Relaxed surfaces of C7Ta8 (P-3m1)

Miller indices refer to the conventional cell with roughly a = 3.1 Å, c = 20.5 Å. A slab's termination, or an adsorbate's site, needn't be the most stable one. Unless it was free, the lattice is the bulk crystal's, which may come from another functional.

A (01-13) slab with C5Ta8 beyond the crystal's formula (C33Ta40), relaxed in r2SCAN:
73
Lattice="3.1462 0 0 -1.5731 21.9757 0 0 0 27.215" pbc="T T F"
Ta 0 15.488 7.66
C 1.573 16.879 7.741
Ta 0 4.733 8.035
C 1.573 6.208 8.097
Ta 0 18.419 8.346
C 1.573 19.943 8.483
Ta 0 7.607 8.658
Ta 1.573 10.27 8.717
C 0 11.702 8.824
Ta 0 21.405 9.046
C 0 1.008 9.161
Ta 1.573 13.202 9.282
Ta 1.573 2.445 9.611
C 0 14.818 9.601
C 0 4.1 9.965
Ta 1.573 16.361 10.036
Ta 1.573 5.668 10.414
C 0 17.9 10.364
C 0 7.217 10.749
Ta 1.573 19.404 10.754
Ta 1.573 8.689 11.129
Ta 0 11.278 11.103
C 0 20.951 11.083
C 1.573 12.751 11.405
Ta 0 0.531 11.458
Ta 0 14.296 11.743
C 1.573 2.056 11.762
Ta 0 3.572 12.072
C 1.573 15.83 12.168
C 1.573 5.12 12.544
Ta 0 17.394 12.504
Ta 0 6.694 12.889
C 1.573 18.9 12.919
Ta 0 20.441 13.223
C 1.573 8.22 13.271
C 0 0 13.608
Ta 0.001 9.673 13.644
Ta 1.572 12.303 13.571
C 0 13.756 13.944
Ta 1.573 1.534 13.992
C 0 3.075 14.296
Ta 1.573 15.282 14.326
Ta 1.573 4.582 14.711
C 0 16.856 14.671
C 0 6.146 15.047
Ta 1.573 18.404 15.143
Ta 1.573 7.679 15.472
C 0 19.92 15.453
C 0 9.225 15.81
Ta 1.573 21.445 15.757
C 1.573 1.024 16.132
Ta 1.573 10.697 16.112
Ta 0 13.287 16.086
Ta 0 2.572 16.461
C 1.573 14.759 16.466
Ta 0 16.308 16.801
C 1.573 4.076 16.851
Ta 0 5.615 17.179
C 1.573 17.876 17.25
C 1.573 7.158 17.614
Ta 0 19.531 17.604
Ta 0 8.774 17.933
C 1.573 20.968 18.054
Ta 1.573 0.571 18.169
C 1.573 10.274 18.391
Ta 0 11.706 18.498
Ta 1.573 14.368 18.557
C 0 2.033 18.732
Ta 1.573 3.557 18.869
C 0 15.767 19.118
Ta 1.573 17.242 19.18
C 0 5.096 19.474
Ta 1.573 6.488 19.555

A (01-13) slab with CTa4 beyond the crystal's formula (C29Ta36), relaxed in r2SCAN:
65
Lattice="3.1462 0 0 -1.5731 21.9757 0 0 0 26.4661" pbc="T T F"
Ta 0 6.783 7.691
C 1.573 8.253 7.739
Ta 0 9.657 8.297
Ta 1.573 12.322 8.341
C 0 13.736 8.496
Ta 1.573 1.609 8.733
C 0 3.033 8.776
Ta 1.573 15.291 9.039
C 0 16.82 9.186
Ta 1.573 4.507 9.274
C 0 6.136 9.631
Ta 1.573 18.305 9.728
C 0 19.874 9.861
Ta 1.573 7.696 10.043
Ta 1.573 21.327 10.279
C 0 9.244 10.393
C 1.573 0.985 10.682
Ta 0 13.299 10.747
Ta 1.573 10.718 10.756
Ta 0 2.563 11.093
C 1.573 14.776 11.073
C 1.573 4.087 11.43
Ta 0 16.289 11.456
Ta 0 5.596 11.726
C 1.573 17.852 11.756
Ta 0 19.43 12.144
C 1.573 7.135 12.178
Ta 0 8.684 12.542
C 1.573 20.935 12.454
Ta 1.573 0.481 12.767
C 1.573 10.248 12.869
C 0 2.027 13.233
Ta 1.573 14.333 13.209
Ta 0 11.696 13.257
C 0 15.782 13.597
Ta 1.573 3.573 13.699
Ta 1.573 17.346 13.924
C 0 5.095 14.012
Ta 1.573 6.6 14.322
C 0 18.895 14.288
C 0 8.177 14.71
Ta 1.573 20.434 14.74
Ta 1.573 9.741 15.01
C 0 21.943 15.036
Ta 0 1.491 15.374
C 0 11.254 15.393
Ta 1.573 12.73 15.719
Ta 0 15.312 15.71
C 1.573 3.069 15.784
C 1.573 16.785 16.073
Ta 0 4.702 16.187
Ta 0 18.333 16.423
C 1.573 6.155 16.605
Ta 0 7.724 16.738
C 1.573 19.893 16.835
Ta 0 21.522 17.192
C 1.573 9.21 17.28
Ta 0 10.738 17.427
C 0 1.021 17.69
Ta 1.573 2.444 17.733
C 1.573 12.294 17.97
Ta 0 13.708 18.125
Ta 1.573 16.372 18.169
C 0 17.776 18.727
Ta 1.573 19.246 18.775

A (01-13) slab with C6Ta10 beyond the crystal's formula (C27Ta34), relaxed in r2SCAN:
61
Lattice="3.1462 0 0 -1.5731 21.9757 0 0 0 26.4661" pbc="T T F"
Ta 0 6.793 7.66
C 1.573 8.261 7.72
Ta 0 9.675 8.283
Ta 1.573 12.337 8.33
C 0 13.757 8.495
Ta 1.573 15.306 9.044
C 0 16.848 9.197
Ta 1.574 4.674 9.348
C 0 6.109 9.645
Ta 1.573 18.343 9.742
C 0 19.909 9.917
Ta 1.573 7.679 10.011
C 0 9.25 10.38
Ta 1.573 21.378 10.47
C 1.573 0.971 10.64
Ta 1.573 10.724 10.742
Ta 0 13.301 10.741
Ta 0 2.425 11.107
C 1.573 14.782 11.071
C 1.573 4.068 11.349
Ta 0 16.304 11.463
Ta 0 5.601 11.782
C 1.573 17.856 11.771
C 1.573 7.153 12.154
Ta 0 19.398 12.172
Ta 0 8.712 12.529
C 1.573 20.93 12.506
C 1.573 10.256 12.857
Ta 1.573 0.455 12.95
C 0 2.027 13.233
Ta 1.573 14.334 13.207
Ta 0 11.696 13.259
Ta 1.573 3.599 13.516
C 0 15.774 13.609
Ta 1.573 17.318 13.937
C 0 5.1 13.961
Ta 1.573 6.631 14.294
C 0 18.877 14.312
C 0 8.173 14.695
Ta 1.573 20.429 14.684
Ta 1.573 9.725 15.003
C 0 21.962 15.117
Ta 0 1.629 15.359
C 0 11.247 15.395
Ta 1.573 12.729 15.726
Ta 0 15.306 15.724
C 1.573 3.082 15.826
Ta 0 4.652 15.996
C 1.573 16.779 16.086
C 1.573 6.12 16.549
Ta 0 18.35 16.455
Ta 0 7.687 16.724
C 1.573 19.921 16.821
Ta -0.001 21.356 17.118
C 1.573 9.182 17.269
Ta 0 10.724 17.422
C 1.573 12.272 17.971
Ta 0 13.693 18.136
Ta 1.574 16.354 18.183
C 0 17.768 18.746
Ta 1.573 19.237 18.807
